Relaxed surfaces of VSi2O6 (C2/c)

Miller indices refer to the conventional cell with roughly a = 9.6 Å, b = 8.8 Å, c = 5.4 Å, beta = 109.9°. A slab's termination, or an adsorbate's site, needn't be the most stable one. Unless it was free, the lattice is the bulk crystal's, which may come from another functional.

A (110) slab with H added as an adsorbate (1 H, 24 O, 8 Si and 4 V atoms, net moment 5 μB), relaxed in r2SCAN+U with the first 9 atoms held:
37
Lattice="5.3 0 0 1.6185 6.2136 0 0 0 26.429" pbc="T T F"
O 3.018 0.774 5.964
O 3.534 3.633 6.187
V 3.882 5.409 6.609
Si 3.223 2.154 6.869
O 2.344 6.15 7.107
O 1.825 2.254 7.704
O 4.481 1.921 7.868
Si 0.614 1.242 8.092
O 4.794 5.366 8.141
O 0.767 0.761 9.648
Si 4.663 4.736 9.63
O 3.291 3.899 9.718
O 5.95 3.794 9.805
Si 2.007 3.729 10.684
O 4.644 5.876 10.815
V 1.321 0.602 11.323
O 2.048 2.319 11.435
O 1.985 5.049 11.678
O 5.001 1.122 12.305
O 4.963 3.867 12.553
V 5.576 5.555 12.629
O 2.347 0.323 13.122
Si 4.977 2.432 13.309
O 3.66 2.322 14.208
O 1.012 2.361 14.201
Si 2.323 1.434 14.357
O 6.188 5.421 14.362
O 2.271 0.75 15.792
Si 6.324 4.849 15.859
O 2.412 4.108 16.146
O 5.047 3.986 16.32
O 6.365 6.161 16.947
Si 3.664 4.021 17.206
V 2.99 0.825 17.473
H 1.877 6.12 17.494
O 3.49 2.601 17.97
O 3.676 5.421 18.062

A (110) slab with H added as an adsorbate (1 H, 24 O, 8 Si and 4 V atoms, net moment 5 μB), relaxed in r2SCAN+U with the first 9 atoms held:
37
Lattice="5.3 0 0 1.6185 6.2136 0 0 0 26.429" pbc="T T F"
O 3.018 0.774 5.964
O 3.534 3.633 6.187
V 3.882 5.409 6.609
Si 3.223 2.154 6.869
O 2.344 6.15 7.107
O 1.825 2.254 7.704
O 4.481 1.921 7.868
Si 0.614 1.242 8.092
O 4.794 5.366 8.141
O 0.765 0.76 9.647
Si 4.652 4.736 9.63
O 3.272 3.911 9.704
O 5.929 3.779 9.806
Si 1.994 3.725 10.671
O 4.639 5.87 10.82
V 1.317 0.606 11.326
O 2.054 2.318 11.424
O 1.96 5.05 11.661
O 4.993 1.132 12.304
O 4.913 3.872 12.577
V 5.596 5.555 12.629
O 2.327 0.312 13.114
Si 4.952 2.439 13.317
O 1.006 2.378 14.183
Si 2.289 1.419 14.344
O 3.653 2.281 14.252
O 6.237 5.405 14.328
O 2.171 0.725 15.778
Si 6.329 4.988 15.89
O 2.365 4.124 16.236
O 5.044 4.032 16.265
O 4.702 0.057 16.885
Si 3.693 4.206 17.132
V 3.079 0.757 17.377
O 3.542 2.736 18.038
O 3.844 5.431 18.157
H 4.177 2.746 18.764

A (110) slab with H added as an adsorbate (1 H, 24 O, 8 Si and 4 V atoms, net moment 5 μB), relaxed in r2SCAN+U with the first 9 atoms held:
37
Lattice="5.3 0 0 1.6185 6.2136 0 0 0 26.429" pbc="T T F"
O 3.018 0.774 5.964
O 3.534 3.633 6.187
V 3.882 5.409 6.609
Si 3.223 2.154 6.869
O 2.344 6.15 7.107
O 1.825 2.254 7.704
O 4.481 1.921 7.868
Si 0.614 1.242 8.092
O 4.794 5.366 8.141
O 0.77 0.756 9.647
Si 4.65 4.747 9.635
O 3.262 3.938 9.716
O 5.921 3.779 9.803
Si 1.981 3.731 10.677
O 4.656 5.898 10.813
V 1.304 0.624 11.328
O 2.061 2.331 11.435
O 1.925 5.061 11.664
O 4.983 1.163 12.276
O 4.876 3.894 12.548
V 5.599 5.598 12.613
O 2.267 0.32 13.094
Si 4.926 2.476 13.284
O 3.633 2.282 14.224
O 0.968 2.39 14.178
Si 2.258 1.437 14.312
O 6.14 5.497 14.319
O 2.18 0.731 15.751
Si 6.3 4.986 15.859
O 2.371 4.153 16.021
O 5.032 4.049 16.262
Si 3.621 4.017 17.029
O 6.351 6.175 16.972
V 3.143 0.907 17.305
O 3.458 2.671 17.89
H 2.65 5.792 17.873
O 3.571 5.447 17.974

A (110) slab with H added as an adsorbate (1 H, 24 O, 8 Si and 4 V atoms, net moment 5 μB), relaxed in r2SCAN+U with the first 9 atoms held:
37
Lattice="5.3 0 0 1.6185 6.2136 0 0 0 26.429" pbc="T T F"
O 3.018 0.774 5.964
O 3.534 3.633 6.187
V 3.882 5.409 6.609
Si 3.223 2.154 6.869
O 2.344 6.15 7.107
O 1.825 2.254 7.704
O 4.481 1.921 7.868
Si 0.614 1.242 8.092
O 4.794 5.366 8.141
O 0.768 0.76 9.648
Si 4.649 4.741 9.634
O 3.263 3.925 9.701
O 5.923 3.774 9.799
Si 1.987 3.72 10.665
O 4.644 5.895 10.811
V 1.307 0.615 11.323
O 2.066 2.322 11.432
O 1.93 5.055 11.642
O 4.985 1.164 12.27
O 4.809 3.894 12.5
V 5.621 5.593 12.609
O 2.257 0.316 13.144
Si 4.915 2.497 13.25
O 0.981 2.456 14.118
O 6.228 5.418 14.228
Si 2.254 1.502 14.273
O 3.67 2.245 14.257
O 2.084 0.935 15.828
Si 6.435 5.019 15.829
H 1.147 0.781 16.122
O 2.571 4.34 16.052
O 5.203 4.07 16.242
O 4.828 0.229 16.618
Si 3.815 4.182 17.13
V 3.31 0.925 17.478
O 3.579 2.76 17.873
O 4.014 5.536 18.009

A (110) slab (24 O, 8 Si and 4 V atoms, net moment 4 μB), relaxed in r2SCAN+U with the first 9 atoms held:
36
Lattice="5.3 0 0 1.6185 6.2136 0 0 0 26.429" pbc="T T F"
O 3.018 0.774 5.964
O 3.534 3.633 6.187
V 3.882 5.409 6.609
Si 3.223 2.154 6.869
O 2.344 6.15 7.107
O 1.825 2.254 7.704
O 4.481 1.921 7.868
Si 0.614 1.242 8.092
O 4.794 5.366 8.141
O 0.768 0.754 9.647
Si 4.65 4.746 9.635
O 3.261 3.938 9.71
O 5.922 3.778 9.799
Si 1.983 3.726 10.671
O 4.654 5.901 10.81
V 1.304 0.622 11.327
O 2.067 2.324 11.426
O 1.921 5.055 11.658
O 4.987 1.164 12.272
O 4.841 3.895 12.504
V 5.604 5.597 12.602
O 2.254 0.318 13.119
Si 4.925 2.493 13.259
O 0.986 2.441 14.131
O 3.647 2.281 14.22
Si 2.258 1.473 14.294
O 6.139 5.466 14.283
O 2.114 0.852 15.787
Si 6.294 4.977 15.838
O 2.429 4.299 16.058
O 5.084 3.964 16.226
O 4.565 0.069 16.823
Si 3.685 4.065 17.06
V 3.026 0.81 17.319
O 3.373 2.586 17.741
O 3.89 5.445 17.965
